Relaxed point defects in HgMg24O32Zn7 (P4/mmm)

Each is one defect in a periodic cell, named by the atoms that it adds and removes. Nearby atoms may have rearranged, and its site needn't be the most stable one. Unless it was free, the lattice is the bulk crystal's, which may come from another functional.

One Mg vacancy (Hg2Mg47O64Zn14, charge -2), relaxed in r2SCAN:
127
Lattice="6.0053 6.0053 0 -6.0053 6.0053 0 0 0 17.01" pbc="T T T"
Hg 0.001 0.21 -0.001
O -1.758 4.491 -0.001
O 1.76 4.49 0
Hg 0 5.795 0
Mg -3.002 6.005 -0.001
Mg 3.004 6.005 -0.001
O -4.245 7.52 0.001
O 4.246 7.52 0
O -1.532 7.595 -0.001
O 1.535 7.595 -0.001
Mg -2.987 9.008 -0.001
Mg 0.001 9.008 -0.002
Mg 2.989 9.009 0
O -1.532 10.421 -0.001
O 1.534 10.42 -0.001
Mg -1.49 1.555 2.111
Mg 1.492 1.554 2.112
Mg -4.5 4.508 2.144
Mg -1.49 4.45 2.111
Mg 1.492 4.45 2.112
Mg 4.502 4.506 2.143
O -3.001 6.005 2.131
O 3.004 6.005 2.13
Mg -1.504 7.504 2.144
Mg 1.505 7.502 2.144
O 0.001 9.007 2.123
O -2.988 9.008 2.212
O 2.989 9.007 2.211
O 0.001 3.002 2.265
O 0 6.01 2.344
O 0.001 12.006 2.344
Zn -3.001 6.005 4.223
Zn 3.005 6.005 4.221
Zn 0.002 9.008 4.242
Mg 0.001 0.009 4.314
Mg -3 3.002 4.281
Zn 0.002 3.002 4.268
Mg 3.002 3.003 4.281
O -1.525 4.511 4.32
O 1.528 4.512 4.321
Mg 0.001 5.996 4.314
O -4.478 7.498 4.321
O -1.501 7.519 4.306
O 1.504 7.518 4.306
O 4.48 7.499 4.321
O -1.501 10.497 4.306
O 1.504 10.498 4.306
O -3.004 3.003 6.411
O 0.001 3.003 6.399
Mg -4.5 4.5 6.39
Mg -1.508 4.504 6.393
Mg 1.51 4.504 6.393
Mg 4.501 4.501 6.39
O -6.004 6.004 6.389
O -3.002 6.005 6.417
O 0.001 6.007 6.389
O 3.003 6.005 6.417
Mg -4.495 7.506 6.394
Mg -1.504 7.51 6.39
Mg 1.506 7.51 6.39
Mg 4.497 7.506 6.393
O -3 9.008 6.412
O 0.001 9.008 6.411
O -1.513 1.523 8.504
O 1.517 1.523 8.505
Mg -3.003 3.002 8.504
Zn 0.002 3.002 8.504
O -4.484 4.486 8.504
O -1.513 4.481 8.504
O 1.516 4.482 8.505
Zn -6.003 6.003 8.503
Zn -3.001 6.005 8.503
Zn 0.002 6.007 8.503
Zn 3.005 6.005 8.503
O -1.518 7.524 8.504
O 1.521 7.524 8.504
Mg -3 9.008 8.505
Zn 0.002 9.007 8.503
O -1.518 10.491 8.504
O 0.001 3.002 10.609
Mg -4.5 4.5 10.618
Mg -1.508 4.504 10.615
Mg 1.51 4.504 10.616
Mg 4.501 4.5 10.618
O -6.004 6.003 10.618
O -3.002 6.005 10.59
O 0.001 6.006 10.617
O 3.003 6.005 10.589
Mg -4.495 7.506 10.616
Mg -1.504 7.509 10.618
Mg 1.505 7.51 10.618
Mg 4.497 7.506 10.615
O -3 9.008 10.597
O 0.001 9.007 10.595
O 3.001 9.007 10.597
Mg 0.001 0.009 12.694
Mg -3 3.002 12.727
Zn 0.002 3.002 12.742
Mg 3.003 3.002 12.728
O -1.525 4.51 12.687
O 1.528 4.511 12.688
Mg 0.001 5.995 12.693
O -4.477 7.498 12.689
O -1.501 7.518 12.702
O 1.504 7.517 12.701
O 4.48 7.499 12.688
O -1.501 10.497 12.701
O 1.503 10.497 12.701
Zn -3 6.004 12.785
Zn 3.004 6.004 12.785
Zn 0.002 9.007 12.764
O 0.001 3.002 14.745
O 0.001 6.009 14.664
O 0 12.005 14.664
O -2.987 9.007 14.797
O 2.989 9.008 14.797
Mg -1.491 1.555 14.897
Mg 1.492 1.554 14.897
Mg -1.49 4.449 14.897
Mg 1.492 4.449 14.897
Mg -4.5 4.507 14.864
Mg 4.502 4.506 14.864
O -3.002 6.005 14.878
O 3.004 6.005 14.878
Mg -1.503 7.503 14.864
Mg 1.505 7.503 14.864
O 0.001 9.008 14.884

One Hg vacancy (HgMg48O64Zn14, charge -2), relaxed in r2SCAN:
127
Lattice="6.0053 6.0053 0 -6.0053 6.0053 0 0 0 17.01" pbc="T T T"
Mg 0.001 2.875 -0.002
Mg -1.457 1.457 2.055
Mg 1.456 1.458 2.055
O -0.001 3.01 2.102
Mg -4.547 4.547 2.055
Mg -1.523 4.484 2.134
Mg 1.523 4.483 2.134
Mg 4.548 4.549 2.056
O -2.998 6.006 2.103
O 2.997 6.006 2.102
Mg -1.523 7.527 2.134
Mg 1.523 7.528 2.134
O 0 9.001 2.101
O -3.002 3.002 2.198
O 3.003 3.003 2.198
O 0.001 0 2.299
O 0 6.005 2.337
Mg -3.003 3.003 4.25
Zn 0 2.985 4.213
Mg 3.003 3.003 4.249
Zn -3.022 6.006 4.213
Zn 3.021 6.006 4.213
Zn 0 9.027 4.213
Mg 0 0.001 4.269
O -1.508 1.509 4.292
O 1.508 1.509 4.292
O -4.497 4.497 4.292
O -1.509 4.497 4.291
O 1.508 4.497 4.291
O 4.497 4.497 4.292
Mg 0 6.005 4.302
O -1.508 7.514 4.29
O 1.508 7.514 4.291
O 0 0 6.372
Mg -1.503 1.504 6.377
Mg 1.503 1.504 6.377
O -3.002 3.003 6.4
O 0 3.004 6.397
O 3.003 3.003 6.4
Mg -4.502 4.502 6.377
Mg -1.506 4.499 6.378
Mg 1.507 4.499 6.378
Mg 4.502 4.502 6.377
O -3.002 6.006 6.396
O 0 6.006 6.375
O 3.002 6.006 6.396
Mg -1.506 7.512 6.378
Mg 1.507 7.512 6.378
O 0 9.008 6.396
Zn 0 0.001 8.5
O -1.519 1.519 8.502
O 1.519 1.519 8.502
Mg -3.003 3.003 8.503
Zn 0 3.002 8.501
Mg 3.003 3.003 8.503
O -4.486 4.488 8.502
O -1.519 4.488 8.502
O 1.519 4.488 8.502
O 4.486 4.488 8.502
Zn -3.004 6.006 8.501
Zn 0 6.006 8.5
Zn 3.004 6.006 8.5
O -1.519 7.524 8.502
O 1.519 7.524 8.502
Zn 0 9.01 8.5
O 0 0 10.631
Mg -1.503 1.504 10.627
Mg 1.503 1.504 10.627
O -3.003 3.003 10.606
O 0 3.004 10.607
O 3.003 3.003 10.605
Mg -4.502 4.502 10.627
Mg -1.507 4.499 10.626
Mg 1.507 4.499 10.626
Mg 4.502 4.502 10.627
O -3.002 6.006 10.607
O 0 6.006 10.625
O 3.002 6.006 10.606
Mg -1.506 7.512 10.626
Mg 1.507 7.512 10.625
O 0 9.008 10.607
Mg 0 0 12.737
O -1.508 1.509 12.712
O 1.508 1.509 12.713
O -4.497 4.497 12.713
O -1.508 4.497 12.714
O 1.508 4.498 12.714
O 4.497 4.497 12.713
Mg 0 6.005 12.7
O -1.508 7.514 12.714
O 1.508 7.514 12.714
Mg -3.003 3.003 12.755
Zn 0 2.985 12.793
Mg 3.003 3.003 12.755
Zn -3.021 6.006 12.792
Zn 3.021 6.006 12.792
Zn 0 9.027 12.793
O 0 0.001 14.708
O 0 6.005 14.667
O -3.003 3.002 14.807
O 3.003 3.003 14.806
O 0 3.008 14.906
Mg -4.547 4.549 14.949
Mg -1.522 4.482 14.872
Mg 1.522 4.482 14.872
Mg 4.547 4.55 14.949
O -2.995 6.005 14.903
O 2.994 6.005 14.903
Mg -4.546 7.463 14.948
Mg -1.522 7.528 14.872
Mg 1.522 7.528 14.872
Mg 4.547 7.462 14.949
O 0 9.003 14.906
O -1.586 1.588 17.008
O 1.587 1.587 17.008
Mg -3.003 3.004 17.007
Mg 3.003 3.003 17.007
O -4.419 4.419 17.008
O -1.601 4.408 17.008
O 1.602 4.408 17.008
O 4.419 4.418 17.008
Mg -3.13 6.005 17.007
Hg 0 6.006 17.007
Mg 3.131 6.006 17.007
O -1.601 7.603 17.008
O 1.602 7.603 17.008
Mg 0 9.137 17.008

One Zn vacancy (Hg2Mg48O64Zn13, charge -2), loosely relaxed in r2SCAN:
127
Lattice="6.0053 6.0053 0 -6.0053 6.0053 0 0 0 17.01" pbc="T T T"
Hg 0.001 0.015 0.04
Mg -2.996 3.002 0.021
Mg 2.998 3.002 0.022
Mg -3.001 6.005 -0.002
Hg 0.001 5.989 0.04
O 0.002 3 1.969
O -3.001 6.004 2.047
O 3.003 6.004 2.047
O 0.001 9.007 2.06
O -2.994 3.002 2.193
O 2.998 3.001 2.193
Mg -4.48 4.498 2.205
Mg 4.483 4.499 2.205
Mg -1.522 7.51 2.205
Mg 1.526 7.511 2.205
Mg -1.47 1.552 2.261
Mg 1.472 1.552 2.263
Mg 1.472 4.449 2.261
Mg -1.468 4.45 2.26
O -6.004 6.004 2.346
O 0.002 6.005 2.349
Mg 0.001 0.067 4.335
Mg -2.944 3.002 4.31
Mg 2.948 3.002 4.311
O -1.606 4.592 4.301
O 1.608 4.591 4.302
Mg 0.001 5.935 4.337
Zn -3.002 6.006 4.285
Zn 3.005 6.003 4.284
O -4.398 7.419 4.302
O 4.399 7.416 4.3
O -1.48 7.542 4.297
O 1.484 7.54 4.297
Zn 0.003 9.006 4.282
O -1.48 10.471 4.296
O 1.484 10.472 4.297
Mg -1.467 1.542 6.348
Mg 1.473 1.544 6.35
Mg -1.47 4.459 6.349
Mg 1.47 4.463 6.35
O 3.006 3.005 6.417
Mg -4.492 4.508 6.386
Mg 4.5 4.509 6.386
O -6.001 6.007 6.391
O -3 6.005 6.447
O -0.001 6.003 6.393
O 3.004 6.003 6.445
Mg -1.51 7.504 6.386
Mg 1.512 7.5 6.386
O 0.003 9.006 6.431
O 3.001 9.005 6.417
O 0.002 3.003 6.523
Zn 0.003 0.018 8.478
Mg -2.997 3.001 8.496
Zn 0.004 3 8.504
O -1.528 4.494 8.533
O 1.534 4.495 8.533
Zn -2.999 6.002 8.479
Zn 0.003 5.984 8.481
Zn 3.007 6.003 8.478
O -4.47 7.512 8.533
O -1.508 7.525 8.52
O 1.514 7.524 8.519
O 4.476 7.513 8.532
Mg -3.003 9.006 8.496
Zn 0.004 9.005 8.486
O -1.508 10.486 8.519
O 1.514 10.488 8.519
O 0.002 3.001 10.619
Mg -4.502 4.502 10.598
Mg -1.504 4.504 10.602
Mg 1.507 4.504 10.603
O -6.004 6.003 10.635
O -3.001 6.004 10.621
O 0.002 6.005 10.636
O 3.004 6.004 10.621
Mg -4.498 7.504 10.603
Mg -1.5 7.506 10.599
Mg 1.503 7.506 10.599
Mg 4.501 7.505 10.602
O -2.999 9.006 10.616
O 0.002 9.006 10.619
O 3.001 9.007 10.616
Mg -1.5 10.507 10.598
O -1.505 1.508 12.708
O 1.508 1.507 12.709
Zn 0.003 3.001 12.733
O -4.498 4.497 12.708
O -1.505 4.495 12.709
O 1.508 4.496 12.709
Mg -6.004 6.003 12.683
Zn -3 6.004 12.727
Mg 0.001 6.006 12.683
Zn 3.005 6.004 12.726
O -1.504 7.512 12.708
O 1.508 7.511 12.708
Mg -2.998 9.007 12.705
Zn 0.003 9.006 12.727
Mg 3.001 9.007 12.705
O -1.504 10.501 12.708
O 0.001 6.01 14.67
O 0.001 12.005 14.669
Mg -4.491 4.492 14.833
Mg -1.516 4.493 14.829
Mg 1.518 4.493 14.828
Mg -4.488 7.517 14.829
Mg -1.512 7.519 14.833
Mg 1.514 7.518 14.833
Mg 4.49 7.517 14.828
O -2.996 9.008 14.772
O 2.998 9.008 14.772
Mg -1.512 10.497 14.833
O 0.001 3.003 14.878
O -3.001 6.005 14.875
O 3.004 6.005 14.875
O 0.002 9.008 14.886
O -1.611 4.41 16.939
O 1.613 4.41 16.939
O -4.393 7.6 16.937
O 4.394 7.6 16.937
Mg 0.001 3.002 16.985
Mg 3.004 6.004 17.008
O -1.596 7.61 16.973
O 1.599 7.609 16.973
Mg 0.002 9.008 17.008
O -1.596 10.405 16.972
O 1.599 10.406 16.973

One interstitial O atom (Hg2Mg48O65Zn14, charge -2), loosely relaxed in r2SCAN:
129
Lattice="6.0053 6.0053 0 -6.0053 6.0053 0 0 0 17.01" pbc="T T T"
Hg -5.979 6.006 0.085
Hg -0.172 6.006 0.153
O -2.192 6.008 1.518
O -0.014 3.023 2.057
O 2.947 6.006 2.077
O -0.015 8.988 2.056
Mg 1.487 10.394 2.14
Mg 1.487 1.615 2.151
O 2.994 3.003 2.21
Mg -1.458 4.454 2.246
Mg 1.521 4.521 2.195
Mg 4.418 4.492 2.182
Mg 1.52 7.488 2.195
Mg 4.417 7.523 2.183
Mg -1.455 7.556 2.249
O 2.991 9.008 2.21
O 5.635 6.009 2.29
O 0.201 6.004 2.456
O -4.046 6 2.947
Mg -5.746 6 4.188
Zn -0.054 3.028 4.344
O 4.441 4.454 4.33
Zn 3.052 6.006 4.28
O 4.44 7.558 4.331
Zn -0.054 8.98 4.346
Mg 2.946 3.018 4.359
O -1.493 4.485 4.352
O 1.533 4.534 4.371
Zn -2.92 6.003 4.376
Mg 0.073 6.004 4.384
O -1.494 7.524 4.352
O 1.531 7.476 4.371
Mg 2.944 8.994 4.359
O 1.385 1.762 4.512
O 1.384 10.245 4.52
O 0 -0.001 6.419
Mg 1.515 4.5 6.44
Mg 4.509 4.51 6.404
O -3.006 6.005 6.417
O -0.009 6.004 6.44
Mg 1.515 7.509 6.441
Mg 4.51 7.498 6.404
Mg 1.467 1.534 6.463
O -2.992 2.994 6.486
O -0.039 3.043 6.525
Mg -1.51 4.49 6.462
O 3.012 6.005 6.467
Mg -1.511 7.519 6.461
O -2.994 9.014 6.484
O -0.04 8.965 6.528
Mg 1.468 10.474 6.467
O 1.514 1.514 8.544
Zn -0.023 3.011 8.542
Mg 3 3.009 8.532
O 1.516 4.49 8.547
O 4.479 4.489 8.547
Zn -3.027 6.005 8.536
Zn -0.004 6.004 8.534
Zn 3.006 6.005 8.525
Zn 5.975 6.006 8.52
O 1.516 7.519 8.547
O 4.479 7.522 8.548
Zn -0.024 8.998 8.543
Mg 3 9.001 8.533
O 1.513 10.496 8.545
O -1.549 4.509 8.554
O -1.55 7.5 8.553
Mg 1.497 1.501 10.618
O -0.007 3.003 10.615
O 2.997 3.004 10.615
Mg -1.512 4.504 10.622
Mg 1.5 4.506 10.616
Mg 4.494 4.509 10.62
O -3.012 6.005 10.635
O -0.007 6.005 10.636
O 2.996 6.006 10.619
O 6 6.005 10.637
Mg -1.513 7.506 10.622
Mg 1.5 7.505 10.617
Mg 4.494 7.502 10.621
O -0.008 9.008 10.615
O 2.997 9.007 10.616
Mg 1.496 10.51 10.618
O 1.501 1.503 12.686
Zn -0.001 2.987 12.732
Mg 2.989 3.018 12.698
O -1.511 4.493 12.688
O 1.492 4.5 12.684
O 4.489 4.51 12.693
Zn -3.017 6.005 12.731
Mg 0.005 6.005 12.681
Zn 2.98 6.005 12.741
Mg 5.995 6.006 12.689
O -1.511 7.518 12.687
O 1.493 7.511 12.684
O 4.488 7.501 12.694
Zn -0.001 9.024 12.732
Mg 2.99 8.993 12.7
O 1.501 10.507 12.686
O 2.973 3.032 14.725
O 0.008 6.005 14.658
O 6.002 6.005 14.676
O 2.973 8.979 14.727
Mg 1.508 1.518 14.802
O 0.024 2.962 14.816
Mg -1.489 4.471 14.761
Mg 1.487 4.511 14.836
Mg 4.482 4.504 14.829
O -3.021 6.005 14.818
Mg -1.489 7.539 14.759
Mg 1.487 7.499 14.836
Mg 4.483 7.506 14.829
O 0.024 9.048 14.815
Mg 1.507 10.493 14.803
O 2.989 6.005 14.858
O -1.545 4.254 16.705
O -1.545 7.756 16.7
Mg -2.961 6.007 16.844
Mg -0.008 3.003 16.942
Mg 3.009 3.019 16.948
O 4.376 4.441 16.948
O 4.376 7.57 16.947
Mg -0.01 9.007 16.94
Mg 3.009 8.991 16.945
O 1.615 1.614 16.953
O -4.39 4.391 16.955
O 1.574 4.423 16.959
Mg 2.959 6.006 16.993
O 1.573 7.588 16.958

One interstitial O atom (Hg2Mg48O65Zn14, charge -1, atomic moments summing to 0.9 μB), loosely relaxed in r2SCAN:
129
Lattice="6.0053 6.0053 0 -6.0053 6.0053 0 0 0 17.01" pbc="T T T"
Hg -5.981 6.005 0.047
Hg -0.121 6.005 0.108
O -2.113 6.004 1.474
O -0.021 3.005 2.086
O 3 6.005 2.103
O -0.021 9.005 2.085
Mg 1.425 1.586 2.221
O 2.992 3.002 2.228
Mg 1.528 4.509 2.182
Mg 4.452 4.51 2.186
Mg 1.529 7.501 2.182
Mg 4.452 7.499 2.186
O 2.992 9.009 2.228
Mg 1.425 10.425 2.221
Mg -1.465 4.42 2.267
Mg -1.465 7.59 2.267
O 0.216 6.005 2.429
O 5.831 6.005 2.368
O -3.63 6.005 2.668
Mg 2.959 3.004 4.346
O -1.505 4.483 4.346
O 4.446 4.49 4.34
Zn 2.976 6.005 4.288
Mg 6 6.005 4.345
O -1.505 7.526 4.346
O 4.446 7.52 4.34
Zn -0.038 9.004 4.35
Mg 2.959 9.005 4.346
O 1.397 1.609 4.423
Zn -0.037 3.005 4.35
O 1.507 4.49 4.36
Zn -3.019 6.005 4.435
Mg 0.03 6.005 4.364
O 1.507 7.52 4.36
O 1.397 10.401 4.423
Mg 1.495 4.501 6.439
Mg 4.477 4.505 6.43
O -3.025 6.005 6.432
O -0.018 6.005 6.423
O 2.984 6.005 6.45
O 5.979 6.005 6.43
Mg 1.495 7.509 6.439
Mg 4.477 7.504 6.431
Mg 1.459 1.526 6.455
O -0.036 3.02 6.483
O 2.991 2.999 6.455
Mg -1.512 4.493 6.451
Mg -1.513 7.517 6.451
O -0.036 8.991 6.482
O 2.991 9.012 6.455
Mg 1.459 10.484 6.455
O 1.499 1.516 8.533
Zn -0.034 3.006 8.539
Mg 2.983 3.003 8.531
O -1.554 4.501 8.535
O 1.497 4.484 8.531
O 4.46 4.487 8.532
Zn -3.037 6.005 8.543
Zn -0.023 6.005 8.533
Zn 2.977 6.005 8.531
Zn 5.967 6.005 8.534
O -1.554 7.51 8.535
O 1.497 7.526 8.531
O 4.459 7.524 8.533
Zn -0.034 9.004 8.538
Mg 2.983 9.007 8.531
O 1.498 10.495 8.533
Mg 1.493 1.502 10.618
O -0.012 3.001 10.612
O 2.992 3.003 10.611
Mg -1.514 4.502 10.62
Mg 1.495 4.503 10.615
Mg 4.487 4.506 10.618
O -3.013 6.005 10.625
O -0.011 6.005 10.629
O 2.99 6.005 10.611
O 5.994 6.005 10.631
Mg -1.514 7.508 10.62
Mg 1.494 7.507 10.615
Mg 4.488 7.504 10.618
O -0.012 9.009 10.612
O 2.992 9.007 10.611
Mg 1.493 10.508 10.618
O 1.502 1.503 12.686
Zn -0.001 2.988 12.731
Mg 2.991 3.015 12.701
O -1.508 4.492 12.692
O 1.496 4.5 12.688
O 4.486 4.508 12.694
Zn -3.012 6.005 12.728
Mg 0.006 6.005 12.679
Zn 2.982 6.005 12.741
Mg 5.993 6.005 12.685
O -1.509 7.518 12.692
O 1.496 7.51 12.688
O 4.486 7.502 12.694
Zn -0.001 9.022 12.731
Mg 2.991 8.995 12.701
O 1.502 10.507 12.686
O 2.984 3.028 14.744
O 0.015 6.005 14.659
O 6.002 6.005 14.67
O 2.984 8.983 14.743
Mg 1.511 1.521 14.793
O 0.029 2.964 14.831
Mg -1.486 4.471 14.769
Mg 1.5 4.507 14.832
Mg 4.487 4.5 14.825
O -3.021 6.005 14.821
Mg -1.486 7.539 14.769
Mg 1.5 7.503 14.833
Mg 4.487 7.511 14.825
O 0.028 9.047 14.83
Mg 1.51 10.489 14.793
O 3.001 6.005 14.88
O -1.526 4.27 16.732
O -1.526 7.74 16.733
Mg -2.997 6.005 16.832
Mg -2.988 3 16.972
Mg 0.008 3.001 16.95
O -4.387 4.405 16.98
O 1.594 4.415 16.984
O 4.393 4.438 16.991
Mg 2.974 6.005 16.997
O -4.387 7.605 16.98
O 1.594 7.596 16.984
O 4.393 7.572 16.992
Mg -2.988 9.01 16.971
Mg 0.008 9.009 16.95

One interstitial Mg atom (Hg2Mg49O64Zn14, charge +2), loosely relaxed in r2SCAN:
129
Lattice="6.0053 6.0053 0 -6.0053 6.0053 0 0 0 17.01" pbc="T T T"
O -4.407 4.408 0.013
O 1.561 4.416 0.02
O 4.381 4.397 0.034
O -4.407 7.6 0.012
O 1.559 7.593 0.02
O 4.381 7.612 0.034
Mg -1.563 4.122 1.865
Mg -1.564 7.883 1.871
O -3.027 6.004 2.045
O -0.014 2.97 2.093
O 2.988 6.004 2.129
O -0.015 9.038 2.094
Mg 1.47 1.525 2.175
O 2.956 3.034 2.23
Mg 1.526 4.47 2.177
Mg 4.47 4.559 2.187
Mg 4.471 7.449 2.187
Mg 1.527 7.54 2.176
O 2.957 8.974 2.23
Mg 1.47 10.484 2.175
O 5.996 6.004 2.347
O 0.125 6.005 2.41
Zn -1.561 6 3.226
O 1.469 1.502 4.325
Zn -0.018 2.981 4.325
Mg 2.971 3.013 4.349
O 1.521 4.455 4.335
O 4.481 4.485 4.308
Zn 3.057 6.006 4.31
O 4.482 7.524 4.308
O 1.52 7.558 4.334
Zn -0.018 9.03 4.323
Mg 2.973 8.997 4.349
O 1.472 10.509 4.325
O -1.588 4.495 4.368
Mg 5.924 6.004 4.352
O -1.593 7.51 4.365
Mg 0.364 6.006 4.521
Mg -3.361 6.007 4.631
O -0.027 3.013 6.42
O 2.98 2.992 6.444
O 0.003 6.006 6.434
O 2.98 6.005 6.398
O 5.983 6.004 6.398
O -0.029 8.995 6.418
O 2.981 9.017 6.444
Mg 1.434 1.545 6.523
Mg -1.515 4.496 6.491
Mg 1.514 4.472 6.501
Mg 4.477 4.496 6.457
O -3.048 6.004 6.496
Mg -1.517 7.513 6.491
Mg 1.514 7.539 6.5
Mg 4.477 7.514 6.457
Mg 1.435 10.463 6.522
O 1.476 1.531 8.55
O -1.543 4.485 8.542
O 1.496 4.481 8.539
O 4.455 4.491 8.527
Zn 2.971 6.004 8.549
O -1.542 7.523 8.541
O 1.495 7.528 8.539
O 4.454 7.518 8.527
O 1.475 10.479 8.55
Zn -0.044 3.005 8.57
Mg 2.984 3 8.567
Zn -3.046 6.005 8.57
Zn -0.026 6.004 8.566
Zn 5.961 6.005 8.556
Zn -0.044 9.005 8.57
Mg 2.982 9.009 8.566
Mg 1.48 1.506 10.637
O -0.024 3.002 10.637
O 2.985 3.002 10.634
Mg -1.524 4.501 10.64
Mg 1.486 4.499 10.635
Mg 4.478 4.502 10.636
O -3.025 6.004 10.63
O -0.019 6.004 10.647
O 2.982 6.004 10.626
O 5.98 6.005 10.645
Mg -1.524 7.508 10.64
Mg 1.486 7.51 10.635
Mg 4.478 7.507 10.636
O -0.024 9.007 10.636
O 2.984 9.007 10.634
Mg 1.48 10.504 10.637
O 1.481 1.511 12.723
Zn -0.037 2.999 12.728
Mg 2.98 3.005 12.709
O -1.537 4.5 12.73
O 1.48 4.494 12.726
O 4.467 4.505 12.728
Zn -3.038 6.004 12.729
Mg -0.023 6.004 12.684
Zn 2.967 6.004 12.724
Mg 5.98 6.004 12.682
O -1.537 7.508 12.73
O 1.48 7.514 12.725
O 4.467 7.504 12.728
Zn -0.037 9.009 12.727
Mg 2.979 9.003 12.709
O 1.481 10.498 12.723
O -0.02 6.004 14.68
O 5.987 6.005 14.678
Mg 1.492 1.507 14.785
O 2.978 3.012 14.805
Mg -1.529 4.49 14.795
Mg 1.487 4.503 14.792
Mg 4.472 4.503 14.798
Mg -1.529 7.519 14.796
Mg 1.486 7.505 14.791
Mg 4.472 7.506 14.798
O 2.977 8.997 14.804
Mg 1.491 10.502 14.785
O -0.015 2.992 14.904
O -3.027 6.004 14.905
O 2.981 6.005 14.926
O -0.016 9.017 14.904
Mg 0.027 2.958 16.938
Mg 2.952 3.036 16.876
Mg -3.045 6.004 16.946
Mg 2.951 8.972 16.874
Mg 0.026 9.05 16.939
O -1.622 4.375 16.95
Hg -0.033 6.004 16.993
Mg 2.98 6.005 17.001
Hg 5.981 6.004 16.981
O -1.621 7.632 16.953

One interstitial Mg atom (Hg2Mg49O64Zn14, charge +1, atomic moments summing to 0.8 μB), loosely relaxed in r2SCAN:
129
Lattice="6.0053 6.0053 0 -6.0053 6.0053 0 0 0 17.01" pbc="T T T"
O 1.578 1.602 0.005
O 4.366 4.412 0.024
O 4.366 7.597 0.024
O 1.578 10.406 0.005
Hg -0.15 6.004 0.277
Mg -1.621 4.082 1.775
Mg -1.621 7.925 1.777
O -0.032 2.97 2.087
O -3.066 6.005 2.078
O 3.031 6.004 2.131
O -0.031 9.039 2.087
Mg 1.463 1.525 2.179
O 2.935 3.053 2.247
Mg 1.538 4.47 2.181
Mg 4.481 4.568 2.189
Mg 4.481 7.44 2.189
Mg 1.539 7.539 2.181
O 2.935 8.956 2.247
Mg 1.463 10.484 2.179
O 6.003 6.004 2.356
O 0.381 6.005 2.651
Zn -1.424 6.003 3.083
O -1.504 1.526 4.319
O 1.483 1.492 4.335
Zn -0.009 3.016 4.308
Zn 3.061 6.005 4.307
Zn -0.007 8.993 4.308
O -1.504 10.482 4.319
O 1.483 10.517 4.335
Mg -3.012 3.013 4.352
O 1.56 4.427 4.423
O -1.581 4.54 4.361
Mg 5.958 6.004 4.36
O -1.581 7.468 4.359
O 1.561 7.582 4.423
Mg -3.012 8.996 4.352
Mg -3.255 6.005 4.547
Mg 0.387 6.005 4.595
O -0.024 3.011 6.43
O 2.994 6.004 6.425
O 5.985 6.004 6.413
O -0.024 8.997 6.429
Mg 1.451 1.532 6.495
O -3.002 3.025 6.459
Mg -1.51 4.505 6.488
Mg 1.536 4.452 6.518
Mg 4.488 4.494 6.454
O -3.044 6.005 6.47
O 0.014 6.004 6.488
Mg -1.51 7.504 6.488
Mg 4.488 7.514 6.454
Mg 1.536 7.556 6.518
O -3.002 8.983 6.459
Mg 1.451 10.477 6.495
O 1.484 1.526 8.543
O -1.54 4.489 8.549
O 4.461 4.487 8.533
O -1.54 7.52 8.549
O 4.461 7.522 8.533
O 1.484 10.483 8.543
Zn -0.038 3.004 8.561
Mg 2.99 2.994 8.567
O 1.506 4.476 8.554
Zn -3.043 6.005 8.554
Zn -0.022 6.004 8.587
Zn 2.976 6.004 8.553
Zn 5.965 6.005 8.553
O 1.505 7.533 8.554
Zn -0.038 9.006 8.561
Mg 2.99 9.015 8.567
Mg 1.478 1.505 10.632
O -0.027 3.003 10.634
O 2.98 3.002 10.635
Mg -1.529 4.502 10.644
Mg 1.481 4.501 10.642
Mg 4.475 4.502 10.634
O -3.028 6.005 10.625
O 2.978 6.004 10.63
O 5.978 6.005 10.644
Mg -1.529 7.507 10.644
Mg 1.48 7.508 10.642
Mg 4.475 7.507 10.634
O -0.027 9.006 10.634
O 2.98 9.007 10.635
Mg 1.478 10.504 10.632
O -0.025 6.004 10.663
O 1.477 1.505 12.708
Zn -0.037 3.002 12.734
Mg 2.967 3.011 12.714
O -1.541 4.497 12.727
O 1.469 4.506 12.723
O 4.466 4.502 12.714
Zn -3.038 6.005 12.73
Mg -0.034 6.004 12.721
Zn 2.963 6.005 12.735
Mg 5.974 6.005 12.681
O -1.54 7.512 12.727
O 1.469 7.503 12.723
O 4.466 7.507 12.714
Zn -0.036 9.008 12.734
Mg 2.966 8.998 12.713
O 1.477 10.504 12.708
O -0.038 6.004 14.735
O 5.979 6.004 14.667
Mg 1.48 1.508 14.776
O 2.951 3.028 14.769
Mg -1.531 4.499 14.806
Mg 1.448 4.532 14.817
Mg 4.459 4.508 14.79
Mg -1.53 7.51 14.806
Mg 1.448 7.476 14.817
Mg 4.459 7.501 14.79
O 2.95 8.981 14.768
Mg 1.48 10.501 14.776
O -0.027 2.977 14.878
O -3.052 6.005 14.884
O 2.981 6.004 14.905
O -0.027 9.032 14.879
Mg 2.912 3.07 16.815
Mg 2.911 8.938 16.814
Mg 0.01 2.972 16.913
O -1.692 4.283 16.854
Mg -3.047 6.004 16.93
O -1.691 7.725 16.855
Mg 0.009 9.037 16.914
O 1.543 4.429 16.976
Mg 2.943 6.004 16.993
Hg 5.971 6.004 16.979
O 1.543 7.579 16.976
